Relaxed structures from a DFT study of the reaction O-H* + Hf(NMe2)4 → O-Hf(NMe2)3* + HNMe2 (first ligand exchange) on β-Si3N4(0001) with 6.0 OH and 6.0 NH per nm²

They can include metastable forms and reference structures, such as a clean host or a free molecule. Learned potentials proposed many of the starting structures, and made any amorphous part.

A slab (C6H53HfN63O9Si45), relaxed in r2SCAN+rVV10 with the first 60 atoms held:
177
Lattice="13.1581 0 0 -6.5791 11.3953 0 0 0 30" pbc="T T F"
H 10.907 0.976 6
H 6.859 1.361 6
H 1.971 1.461 6
H 4.328 4.775 6
H 0.28 5.159 6
H 8.55 5.26 6
H -2.251 8.573 6
H 6.859 8.958 6
H 1.971 9.058 6
H 4.546 1.866 6.36
H -0.657 2.727 6.36
H 9.269 3.005 6.359
H -2.033 5.664 6.36
H 5.922 6.525 6.36
H 2.689 6.803 6.359
H 4.546 9.463 6.36
H -0.657 10.323 6.36
H -3.89 10.602 6.359
N 8.772 0 7.197
Si 10.487 0.212 7.197
Si 7.731 1.379 7.197
Si 1.52 2.207 7.197
N -0.203 2.392 7.197
N 4.609 2.426 7.197
N 8.752 2.779 7.197
N 2.193 3.798 7.197
Si 3.908 4.011 7.197
Si 1.152 5.177 7.197
Si 8.099 6.006 7.197
N -1.97 6.225 7.197
N 6.376 6.191 7.197
N 2.173 6.577 7.197
N -4.386 7.597 7.197
Si -2.672 7.809 7.197
Si 7.731 8.975 7.197
Si 1.52 9.804 7.197
N -0.203 9.989 7.197
N 4.609 10.023 7.197
N -4.406 10.375 7.197
N 4.386 0 8.649
N 10.985 1.02 8.649
N 1.97 1.372 8.649
N 6.783 1.406 8.649
Si 5.059 1.591 8.649
Si -1.152 2.42 8.649
Si 9.251 3.586 8.649
N -2.193 3.799 8.649
N 4.406 4.818 8.649
N 0.203 5.205 8.649
N 8.549 5.171 8.649
Si -1.52 5.389 8.649
Si 5.427 6.218 8.649
Si 2.672 7.384 8.649
N 4.386 7.597 8.649
N -2.173 8.617 8.649
N 1.97 8.969 8.649
N 6.782 9.003 8.649
Si 5.059 9.188 8.649
Si -1.152 10.017 8.649
Si -3.908 11.183 8.649
N 8.772 0 10.122
Si 10.493 0.198 10.098
Si 7.739 1.391 10.097
Si 1.51 2.211 10.103
N -0.218 2.394 10.101
N 4.615 2.412 10.097
N 8.768 2.789 10.098
N 2.194 3.803 10.116
Si 3.913 3.998 10.097
Si 1.161 5.19 10.095
Si 8.084 6.007 10.098
N -1.969 6.205 10.096
N 6.358 6.193 10.099
N 2.186 6.592 10.1
N -4.384 7.595 10.12
Si -2.665 7.795 10.099
Si 7.74 8.985 10.097
Si 1.501 9.807 10.098
N -0.224 9.995 10.102
N 4.613 10.005 10.1
N -4.397 10.389 10.101
N 10.998 0.992 11.55
N 6.798 1.432 11.549
N 4.417 4.794 11.548
N 0.216 5.232 11.543
N 8.52 5.167 11.549
N 6.794 8.991 11.541
N 1.96 1.391 11.556
Si 5.075 1.586 11.559
Si -1.156 2.4 11.567
Si 9.249 3.601 11.559
Si -1.506 5.384 11.558
Si 5.414 6.205 11.561
Si 2.662 7.405 11.563
N -2.161 8.588 11.552
N 1.94 8.975 11.551
Si 5.081 9.18 11.561
Si -1.174 10.005 11.565
Si -3.924 11.203 11.57
N 4.382 0.004 11.659
N -2.188 3.793 11.661
N 4.382 7.596 11.665
N -4.436 10.318 12.931
Si 10.471 0.221 13.014
Si 7.732 1.361 13.014
Si 1.547 2.201 13.04
N -0.162 2.413 12.978
N 4.566 2.444 12.97
N 8.767 2.73 12.967
Si 3.884 4.022 13.011
Si 1.147 5.162 13.006
Si 8.113 6.005 13.018
N -2.025 6.236 12.96
N 6.407 6.21 12.973
N 2.173 6.54 12.972
Si -2.696 7.823 13.021
Si 7.732 8.948 13.009
Si 1.532 9.816 13.017
N -0.172 10.02 12.971
N 4.57 10.039 12.971
N 2.188 3.81 13.135
N 8.772 0.001 13.151
N 8.767 7.584 13.153
H 4.067 1.817 13.603
H 9.542 2.631 13.622
H -0.472 3.133 13.63
H -2.502 5.614 13.613
H 2.952 6.433 13.622
H 6.115 6.941 13.623
H 4.098 9.417 13.627
H -0.483 10.731 13.633
H -3.979 10.594 13.793
H 6 1.968 14.181
H 8.451 4.214 14.224
H 5.272 5.214 14.205
H -0.596 5.758 14.179
H 1.873 8.03 14.226
H -1.279 8.958 14.218
H 6.021 9.548 14.219
O 10.923 1.098 14.317
O 2.078 1.392 14.322
O 6.743 1.35 14.313
H 11.849 1.39 14.261
O 4.36 4.889 14.314
O 0.147 5.139 14.3
O 8.629 5.165 14.319
O -2.187 8.633 14.339
O 6.745 8.905 14.313
O 2.052 8.981 14.321
H -1.675 10.637 15.713
H 4.638 0.969 15.995
H 1.124 3.847 16.193
H 2.565 4.855 16.171
H 6.93 10.501 16.232
H 5.265 11.097 16.177
Hf 2.015 1.28 16.339
C -2.04 11.366 16.446
H -3.292 8.997 16.724
C 2.013 4.124 16.775
N -3.416 11.1 16.832
C 6.192 11.117 16.764
N 0.103 1.081 16.947
H 11.361 1.997 17.027
N 2.826 2.96 17.08
H 4.669 3.98 17.175
H -1.357 11.35 17.307
C -3.581 9.79 17.424
C -0.868 1.927 17.608
H -0.47 2.933 17.745
H 1.656 4.624 17.687
H -4.621 9.631 17.714
H 5.994 10.624 17.726
C 4.044 3.305 17.776
H 4.625 2.41 18.004
H -2.962 9.685 18.325
H 12.028 1.532 18.599
H 3.827 3.813 18.726

A slab (C6H53HfN63O9Si45), relaxed in r2SCAN+rVV10 with the first 60 atoms held:
177
Lattice="13.1581 0 0 -6.5791 11.3953 0 0 0 30" pbc="T T F"
H 10.907 0.976 6
H 6.859 1.361 6
H 1.971 1.461 6
H 4.328 4.775 6
H 0.28 5.159 6
H 8.55 5.26 6
H -2.251 8.573 6
H 6.859 8.958 6
H 1.971 9.058 6
H 4.546 1.866 6.36
H -0.657 2.727 6.36
H 9.269 3.005 6.359
H -2.033 5.664 6.36
H 5.922 6.525 6.36
H 2.689 6.803 6.359
H 4.546 9.463 6.36
H -0.657 10.323 6.36
H -3.89 10.602 6.359
N 8.772 0 7.197
Si 10.487 0.212 7.197
Si 7.731 1.379 7.197
Si 1.52 2.207 7.197
N -0.203 2.392 7.197
N 4.609 2.426 7.197
N 8.752 2.779 7.197
N 2.193 3.798 7.197
Si 3.908 4.011 7.197
Si 1.152 5.177 7.197
Si 8.099 6.006 7.197
N -1.97 6.225 7.197
N 6.376 6.191 7.197
N 2.173 6.577 7.197
N -4.386 7.597 7.197
Si -2.672 7.809 7.197
Si 7.731 8.975 7.197
Si 1.52 9.804 7.197
N -0.203 9.989 7.197
N 4.609 10.023 7.197
N -4.406 10.375 7.197
N 4.386 0 8.649
N 10.985 1.02 8.649
N 1.97 1.372 8.649
N 6.783 1.406 8.649
Si 5.059 1.591 8.649
Si -1.152 2.42 8.649
Si 9.251 3.586 8.649
N -2.193 3.799 8.649
N 4.406 4.818 8.649
N 0.203 5.205 8.649
N 8.549 5.171 8.649
Si -1.52 5.389 8.649
Si 5.427 6.218 8.649
Si 2.672 7.384 8.649
N 4.386 7.597 8.649
N -2.173 8.617 8.649
N 1.97 8.969 8.649
N 6.782 9.003 8.649
Si 5.059 9.188 8.649
Si -1.152 10.017 8.649
Si -3.908 11.183 8.649
N 8.773 0.004 10.12
Si 10.493 0.201 10.099
Si 7.739 1.392 10.101
Si 1.505 2.208 10.098
N -0.22 2.401 10.099
N 4.614 2.404 10.103
N 8.768 2.79 10.099
N 2.193 3.797 10.123
Si 3.915 3.993 10.098
Si 1.16 5.189 10.099
Si 8.084 6.007 10.096
N -1.964 6.211 10.102
N 6.358 6.192 10.099
N 2.187 6.588 10.098
N 8.769 7.595 10.116
Si -2.669 7.799 10.104
Si 7.74 8.987 10.095
Si 1.508 9.809 10.094
N -0.219 9.99 10.1
N 4.616 10.009 10.097
N -4.395 10.388 10.098
N 11.001 0.999 11.55
N 8.52 5.169 11.546
N 1.98 8.985 11.532
N 6.798 9.024 11.544
N 1.941 1.373 11.55
N 6.8 1.427 11.553
Si 5.08 1.576 11.567
Si -1.164 2.414 11.562
Si 9.246 3.601 11.562
N 4.416 4.789 11.55
N 0.221 5.231 11.553
Si -1.501 5.399 11.572
Si 5.414 6.2 11.56
Si 2.672 7.407 11.554
N -2.186 8.6 11.556
Si 5.078 9.184 11.558
Si -1.158 9.99 11.571
Si -3.912 11.197 11.561
N -2.192 3.807 11.668
N 4.391 7.595 11.659
N -2.194 11.386 11.664
N -0.13 9.976 12.929
Si 10.48 0.226 13.018
Si 7.727 1.346 13.025
Si 1.537 2.22 13.014
N -0.166 2.43 12.969
N 4.565 2.437 12.971
N 8.763 2.724 12.964
Si 3.893 4.015 13.017
Si 1.157 5.165 13.016
Si 8.111 6.011 13.007
N 6.406 6.212 12.969
N -2.004 6.259 12.985
N 2.189 6.535 12.964
Si -2.68 7.845 13.044
Si 7.728 8.945 13.008
Si 1.553 9.811 13.003
N 4.577 10.041 12.97
N -4.409 10.328 12.972
N 8.766 7.587 13.137
N 2.194 3.801 13.152
N 2.207 11.394 13.157
H 4.108 1.814 13.636
H 9.536 2.63 13.623
H -0.47 3.149 13.626
H -2.467 5.63 13.64
H 2.969 6.43 13.613
H 6.109 6.938 13.621
H 4.081 9.422 13.613
H -3.619 10.212 13.607
H -0.6 10.245 13.786
H 1.874 0.421 14.196
H 11.864 1.411 14.225
H 6.027 1.982 14.237
H 8.443 4.21 14.198
H 5.271 5.205 14.224
H 1.919 8.012 14.173
H 5.982 9.528 14.177
O 10.951 1.09 14.321
O 2.048 1.373 14.314
O 6.768 1.364 14.343
O 4.358 4.885 14.319
O 0.184 5.145 14.328
O 8.614 5.162 14.31
H -0.528 5.804 14.255
O -2.25 8.724 14.322
O 6.724 8.906 14.299
O 2.109 8.961 14.286
H 0.701 10.872 15.987
H -1.849 5.096 16.091
H -3.243 6.184 16.123
H 0.439 9.13 16.074
H -5.473 10.359 16.07
H -3.813 10.964 16.221
Hf -2.229 8.749 16.346
C 0.308 10.071 16.625
C -2.358 5.867 16.689
C -4.589 10.364 16.719
H 7.151 8.094 16.938
H 5.597 0.996 17.041
N -1.483 6.989 16.982
N -4.114 9.016 16.986
N -1.089 10.285 16.967
H 0.308 5.877 17.082
H 0.943 10.006 17.52
H -2.721 5.38 17.606
C 8.028 8.186 17.592
H -4.847 10.899 17.644
C 5.283 0.143 17.658
C -0.281 6.586 17.679
H 8.417 7.185 17.786
H 4.232 0.272 17.919
H 0.344 7.454 17.896
H 7.689 8.605 18.549
H 5.866 0.18 18.588
H -0.521 6.099 18.633

A slab (C6H53HfN63O9Si45), relaxed in r2SCAN+rVV10 with the first 60 atoms held:
177
Lattice="13.1581 0 0 -6.5791 11.3953 0 0 0 30" pbc="T T F"
H 10.907 0.976 6
H 6.859 1.361 6
H 1.971 1.461 6
H 4.328 4.775 6
H 0.28 5.159 6
H 8.55 5.26 6
H -2.251 8.573 6
H 6.859 8.958 6
H 1.971 9.058 6
H 4.546 1.866 6.36
H -0.657 2.727 6.36
H 9.269 3.005 6.359
H -2.033 5.664 6.36
H 5.922 6.525 6.36
H 2.689 6.803 6.359
H 4.546 9.463 6.36
H -0.657 10.323 6.36
H -3.89 10.602 6.359
N 8.772 0 7.197
Si 10.487 0.212 7.197
Si 7.731 1.379 7.197
Si 1.52 2.207 7.197
N -0.203 2.392 7.197
N 4.609 2.426 7.197
N 8.752 2.779 7.197
N 2.193 3.798 7.197
Si 3.908 4.011 7.197
Si 1.152 5.177 7.197
Si 8.099 6.006 7.197
N -1.97 6.225 7.197
N 6.376 6.191 7.197
N 2.173 6.577 7.197
N -4.386 7.597 7.197
Si -2.672 7.809 7.197
Si 7.731 8.975 7.197
Si 1.52 9.804 7.197
N -0.203 9.989 7.197
N 4.609 10.023 7.197
N -4.406 10.375 7.197
N 4.386 0 8.649
N 10.985 1.02 8.649
N 1.97 1.372 8.649
N 6.783 1.406 8.649
Si 5.059 1.591 8.649
Si -1.152 2.42 8.649
Si 9.251 3.586 8.649
N -2.193 3.799 8.649
N 4.406 4.818 8.649
N 0.203 5.205 8.649
N 8.549 5.171 8.649
Si -1.52 5.389 8.649
Si 5.427 6.218 8.649
Si 2.672 7.384 8.649
N 4.386 7.597 8.649
N -2.173 8.617 8.649
N 1.97 8.969 8.649
N 6.782 9.003 8.649
Si 5.059 9.188 8.649
Si -1.152 10.017 8.649
Si -3.908 11.183 8.649
N 8.772 0 10.123
Si 10.494 0.198 10.098
Si 7.74 1.39 10.098
Si 1.511 2.211 10.104
N -0.217 2.396 10.101
N 4.615 2.412 10.097
N 8.769 2.789 10.098
N 2.194 3.803 10.116
Si 3.913 3.998 10.095
Si 1.161 5.19 10.096
Si 8.085 6.007 10.098
N -1.967 6.207 10.098
N 6.358 6.192 10.098
N 2.184 6.592 10.1
N -4.384 7.594 10.118
Si -2.665 7.796 10.101
Si 7.739 8.982 10.096
Si 1.501 9.806 10.099
N -0.224 9.995 10.102
N 4.612 10.004 10.099
N -4.399 10.388 10.101
N 11 0.993 11.549
N 6.799 1.431 11.549
N 4.416 4.795 11.546
N 0.218 5.229 11.546
N 8.521 5.168 11.548
N 6.79 8.979 11.537
N 1.961 1.394 11.558
Si 5.075 1.586 11.559
Si -1.155 2.403 11.567
Si 9.251 3.602 11.559
Si -1.504 5.388 11.561
Si 5.414 6.205 11.56
Si 2.66 7.405 11.564
N -2.165 8.591 11.553
N 1.938 8.975 11.552
Si 5.079 9.177 11.559
Si -1.176 10.006 11.565
Si -3.926 11.204 11.567
N 4.38 0.005 11.657
N -2.187 3.795 11.663
N 4.379 7.594 11.665
N -4.454 10.324 12.922
Si 10.469 0.219 13.012
Si 7.733 1.364 13.013
Si 1.551 2.199 13.046
N -0.162 2.415 12.985
N 4.569 2.446 12.969
N 8.769 2.731 12.965
Si 3.887 4.022 13.007
Si 1.149 5.159 13.009
Si 8.115 6.007 13.016
N -2.02 6.243 12.963
N 6.408 6.209 12.972
N 2.171 6.539 12.974
Si -2.696 7.829 13.027
Si 7.727 8.947 13.006
Si 1.528 9.817 13.018
N -0.174 10.021 12.97
N 4.566 10.038 12.966
N 2.191 3.808 13.141
N 8.766 7.586 13.149
N 8.77 0.001 13.153
H 4.097 1.82 13.622
H 9.544 2.629 13.621
H -0.455 3.157 13.622
H -2.492 5.622 13.62
H 2.948 6.437 13.626
H 6.115 6.939 13.623
H 4.101 9.415 13.626
H -0.492 10.724 13.635
H -4.105 10.69 13.799
H 11.849 1.437 14.157
H 6.005 1.972 14.209
H 8.454 4.217 14.224
H 5.277 5.21 14.199
H -0.586 5.755 14.195
H 1.865 8.032 14.23
H 6.029 9.561 14.22
O 10.944 1.101 14.302
O 2.079 1.382 14.328
O 6.753 1.358 14.318
O 4.365 4.887 14.31
O 0.152 5.129 14.306
O 8.631 5.168 14.318
O 6.742 8.907 14.311
H -1.298 8.971 14.251
O 2.046 8.983 14.323
O -2.203 8.637 14.351
H -1.051 11.263 15.802
H -2.701 10.619 15.861
H 3.156 3.863 16.221
H 5.85 10.546 16.18
H -0.504 0.895 16.334
H 1.753 4.924 16.272
Hf 2.193 1.326 16.351
C -1.947 11.18 16.431
N 4.136 1.095 16.823
C 2.296 4.157 16.837
C 6.291 11.326 16.814
H 6.025 2.037 16.924
H 7.689 9.03 16.933
N -5.44 11.137 16.998
N 1.447 3.015 17.139
H -1.688 10.561 17.301
H -0.343 4.108 17.351
C 5.128 1.872 17.536
C -5.126 9.849 17.578
H -4.05 9.745 17.72
H 4.721 2.843 17.82
H 2.697 4.616 17.752
H 5.75 11.321 17.772
C 0.278 3.387 17.901
H -0.331 2.511 18.127
H 5.448 1.359 18.453
H -5.608 9.73 18.559
H 0.558 3.856 18.854

A slab (C6H53HfN63O9Si45), relaxed in r2SCAN+rVV10 with the first 60 atoms held:
177
Lattice="13.1581 0 0 -6.5791 11.3953 0 0 0 30" pbc="T T F"
H 10.907 0.976 6
H 6.859 1.361 6
H 1.971 1.461 6
H 4.328 4.775 6
H 0.28 5.159 6
H 8.55 5.26 6
H -2.251 8.573 6
H 6.859 8.958 6
H 1.971 9.058 6
H 4.546 1.866 6.36
H -0.657 2.727 6.36
H 9.268 3.005 6.359
H -2.033 5.664 6.36
H 5.922 6.525 6.36
H 2.69 6.803 6.359
H 4.546 9.463 6.36
H -0.657 10.323 6.36
H -3.89 10.602 6.359
N 8.772 0 7.197
Si 10.487 0.212 7.197
Si 7.731 1.378 7.197
Si 1.52 2.207 7.197
N -0.203 2.392 7.197
N 4.609 2.426 7.197
N 8.752 2.779 7.197
N 2.193 3.798 7.197
Si 3.908 4.011 7.197
Si 1.152 5.177 7.197
Si 8.099 6.006 7.197
N -1.97 6.225 7.197
N 6.376 6.19 7.197
N 2.173 6.577 7.197
N -4.386 7.597 7.197
Si -2.672 7.809 7.197
Si 7.731 8.975 7.197
Si 1.52 9.804 7.197
N -0.203 9.989 7.197
N 4.609 10.023 7.197
N -4.406 10.375 7.197
N 4.386 0 8.649
N 10.985 1.02 8.649
N 1.97 1.372 8.649
N 6.782 1.406 8.649
Si 5.059 1.591 8.649
Si -1.152 2.42 8.649
Si 9.251 3.586 8.649
N -2.193 3.798 8.649
N 4.406 4.818 8.649
N 0.203 5.205 8.649
N 8.549 5.171 8.649
Si -1.52 5.39 8.649
Si 5.427 6.218 8.649
Si 2.672 7.384 8.649
N 4.386 7.597 8.649
N -2.173 8.617 8.649
N 1.97 8.969 8.649
N 6.782 9.003 8.649
Si 5.059 9.188 8.649
Si -1.152 10.017 8.649
Si -3.908 11.183 8.649
N 8.772 0 10.122
Si 10.493 0.198 10.098
Si 7.739 1.391 10.098
Si 1.51 2.211 10.103
N -0.218 2.394 10.101
N 4.615 2.412 10.098
N 8.767 2.789 10.098
N 2.194 3.803 10.116
Si 3.913 3.998 10.097
Si 1.161 5.191 10.096
Si 8.084 6.007 10.099
N -1.97 6.205 10.097
N 6.358 6.193 10.1
N 2.186 6.591 10.1
N -4.385 7.595 10.12
Si -2.665 7.796 10.1
Si 7.74 8.984 10.097
Si 1.501 9.807 10.098
N -0.224 9.996 10.102
N 4.613 10.005 10.101
N -4.398 10.389 10.102
N 6.798 1.431 11.55
N 4.417 4.795 11.548
N 0.216 5.232 11.543
N 8.52 5.168 11.549
N 6.794 8.99 11.542
N 10.996 0.993 11.551
N 1.961 1.392 11.555
Si 5.074 1.586 11.559
Si -1.156 2.4 11.568
Si 9.249 3.601 11.56
Si -1.506 5.384 11.558
Si 5.414 6.205 11.562
Si 2.662 7.405 11.563
N -2.162 8.588 11.552
N 1.94 8.975 11.551
Si 5.081 9.18 11.562
Si -1.174 10.005 11.566
Si -3.924 11.203 11.57
N 4.382 0.004 11.66
N -2.189 3.793 11.662
N 4.382 7.596 11.666
N -4.436 10.318 12.931
Si 10.47 0.221 13.014
Si 7.731 1.361 13.014
Si 1.547 2.202 13.039
N -0.16 2.412 12.977
N 4.567 2.445 12.971
N 8.765 2.73 12.967
Si 3.885 4.023 13.012
Si 1.146 5.162 13.006
Si 8.113 6.006 13.018
N -2.024 6.237 12.961
N 6.408 6.211 12.974
N 2.172 6.54 12.973
Si -2.695 7.823 13.021
Si 7.733 8.948 13.009
Si 1.531 9.816 13.018
N -0.172 10.018 12.972
N 4.571 10.04 12.972
N 2.188 3.811 13.135
N 8.771 0 13.151
N 8.768 7.584 13.153
H 4.067 1.818 13.604
H 9.54 2.631 13.623
H -0.475 3.126 13.633
H -2.501 5.615 13.614
H 2.951 6.433 13.623
H 6.115 6.941 13.624
H 4.099 9.417 13.628
H -0.483 10.729 13.634
H -3.978 10.593 13.793
H 5.999 1.966 14.182
H 8.451 4.214 14.224
H 5.272 5.215 14.205
H -0.596 5.758 14.178
H 1.874 8.029 14.225
H -1.279 8.959 14.216
H 6.022 9.549 14.22
O 10.917 1.096 14.321
O 6.742 1.348 14.313
O 2.08 1.393 14.321
H 11.847 1.377 14.283
O 4.361 4.889 14.315
O 0.147 5.14 14.301
O 8.63 5.165 14.319
O -2.187 8.633 14.339
O 6.746 8.906 14.314
O 2.052 8.98 14.321
H -1.686 10.617 15.737
H 4.626 0.949 16.012
H 1.13 3.849 16.178
H 2.583 4.84 16.187
H 6.897 10.483 16.248
H 5.233 11.081 16.186
Hf 1.997 1.267 16.334
C -2.059 11.347 16.464
H -3.311 8.98 16.721
C 2.011 4.114 16.778
N -3.442 11.083 16.83
C 6.162 11.112 16.77
N 0.076 1.078 16.923
H 11.333 1.991 17.001
N 2.806 2.939 17.094
H 4.658 3.94 17.226
H -1.389 11.33 17.334
C -3.614 9.77 17.418
C -0.89 1.936 17.575
H -0.494 2.947 17.684
H 1.644 4.614 17.686
H -4.657 9.609 17.69
H 5.965 10.639 17.742
C 4.015 3.268 17.813
H 4.582 2.366 18.046
H -3.009 9.665 18.329
H 12.016 1.564 18.577
H 3.787 3.775 18.76

A slab (C6H53HfN63O9Si45), relaxed in r2SCAN+rVV10 with the first 60 atoms held:
177
Lattice="13.1581 0 0 -6.5791 11.3953 0 0 0 30" pbc="T T F"
H 10.907 0.976 6
H 6.859 1.361 6
H 1.971 1.461 6
H 4.328 4.775 6
H 0.28 5.159 6
H 8.55 5.26 6
H -2.251 8.573 6
H 6.859 8.958 6
H 1.971 9.058 6
H 4.546 1.866 6.36
H -0.657 2.727 6.36
H 9.269 3.005 6.359
H -2.033 5.664 6.36
H 5.922 6.525 6.36
H 2.689 6.803 6.359
H 4.546 9.463 6.36
H -0.657 10.323 6.36
H -3.89 10.602 6.359
N 8.772 0 7.197
Si 10.487 0.212 7.197
Si 7.731 1.379 7.197
Si 1.52 2.207 7.197
N -0.203 2.392 7.197
N 4.609 2.426 7.197
N 8.752 2.779 7.197
N 2.193 3.798 7.197
Si 3.908 4.011 7.197
Si 1.152 5.177 7.197
Si 8.099 6.006 7.197
N -1.97 6.225 7.197
N 6.376 6.191 7.197
N 2.173 6.577 7.197
N -4.386 7.597 7.197
Si -2.672 7.809 7.197
Si 7.731 8.975 7.197
Si 1.52 9.804 7.197
N -0.203 9.989 7.197
N 4.609 10.023 7.197
N -4.406 10.375 7.197
N 4.386 0 8.649
N 10.985 1.02 8.649
N 1.97 1.372 8.649
N 6.783 1.406 8.649
Si 5.059 1.591 8.649
Si -1.152 2.42 8.649
Si 9.251 3.586 8.649
N -2.193 3.799 8.649
N 4.406 4.818 8.649
N 0.203 5.205 8.649
N 8.549 5.171 8.649
Si -1.52 5.389 8.649
Si 5.427 6.218 8.649
Si 2.672 7.384 8.649
N 4.386 7.597 8.649
N -2.173 8.617 8.649
N 1.97 8.969 8.649
N 6.782 9.003 8.649
Si 5.059 9.188 8.649
Si -1.152 10.017 8.649
Si -3.908 11.183 8.649
N 8.774 0.003 10.118
Si 10.493 0.2 10.098
Si 7.739 1.391 10.101
Si 1.505 2.209 10.097
N -0.22 2.401 10.098
N 4.614 2.405 10.102
N 8.766 2.79 10.098
N 2.193 3.799 10.124
Si 3.915 3.993 10.098
Si 1.161 5.19 10.098
Si 8.083 6.007 10.096
N -1.966 6.211 10.101
N 6.357 6.192 10.1
N 2.188 6.589 10.099
N 8.768 7.595 10.117
Si -2.67 7.799 10.104
Si 7.739 8.987 10.095
Si 1.51 9.807 10.096
N -0.218 9.989 10.101
N 4.617 10.008 10.098
N -4.396 10.388 10.097
N 11.001 0.997 11.548
N 1.941 1.374 11.549
N 0.219 5.231 11.549
N 8.521 5.171 11.546
N 1.986 8.987 11.536
N 6.798 9.024 11.546
N 6.801 1.425 11.554
Si 5.081 1.576 11.565
Si -1.166 2.412 11.559
Si 9.244 3.6 11.561
N 4.417 4.788 11.552
Si -1.503 5.396 11.567
Si 5.415 6.198 11.564
Si 2.671 7.406 11.558
N -2.188 8.598 11.558
Si 5.077 9.183 11.56
Si -1.161 9.99 11.567
Si -3.911 11.199 11.559
N -2.194 3.805 11.663
N 4.392 7.593 11.664
N -2.194 11.388 11.657
N -0.135 9.973 12.922
Si 10.478 0.225 13.016
Si 7.726 1.346 13.027
Si 1.532 2.216 13.013
N -0.17 2.43 12.966
N 4.569 2.437 12.97
N 8.76 2.725 12.963
Si 3.893 4.012 13.018
Si 1.155 5.158 13.012
Si 8.115 6.012 13.009
N -2.011 6.25 12.985
N 6.409 6.208 12.974
N 2.184 6.532 12.966
Si -2.68 7.841 13.046
Si 7.732 8.952 13.007
Si 1.546 9.815 13.006
N 4.577 10.041 12.972
N -4.402 10.331 12.969
N 8.785 0 13.149
N 8.765 7.591 13.141
N 2.193 3.796 13.153
H 4.118 1.809 13.635
H 9.536 2.627 13.619
H -0.469 3.152 13.621
H -2.507 5.625 13.622
H 2.957 6.439 13.624
H 6.109 6.934 13.625
H 4.091 9.422 13.622
H -3.624 10.235 13.622
H -0.626 10.094 13.799
H 1.87 0.416 14.209
H 11.859 1.415 14.222
H 8.467 4.211 14.195
H 5.27 5.198 14.228
H -0.591 5.745 14.156
H 1.869 8.034 14.211
H 6.006 9.562 14.196
O 10.947 1.092 14.318
O 2.029 1.371 14.318
H 6.039 1.987 14.253
O 4.356 4.878 14.323
O 0.154 5.129 14.301
O 8.64 5.164 14.306
O -2.236 8.708 14.327
O 6.742 8.935 14.31
O 2.073 8.979 14.31
O 6.78 1.369 14.352
H 3.934 1.058 15.81
H -1.266 11.344 15.888
H 1.087 7.397 16.171
H 8.228 8.401 16.223
H -0.537 6.722 16.322
H 8.009 6.655 16.261
Hf -2.253 8.834 16.349
C 4.442 0.321 16.445
C 0.193 7.387 16.806
C 8.404 7.504 16.831
N -3.033 10.631 16.818
H 1.794 0.412 16.9
H 1.486 9.742 16.935
N -0.355 8.717 16.999
N -3.339 7.337 17.128
H 4.835 0.851 17.324
H 9.766 5.237 17.314
C -4.21 11.102 17.515
C 0.607 9.627 17.582
H 7.81 7.615 17.749
H 0.162 10.611 17.731
H 0.467 6.913 17.759
H -4.859 10.265 17.778
C -3.076 6.128 17.874
H -2.012 6.035 18.097
H 2.639 0.228 18.444
H 0.953 9.263 18.559
H 9.538 6.125 18.829
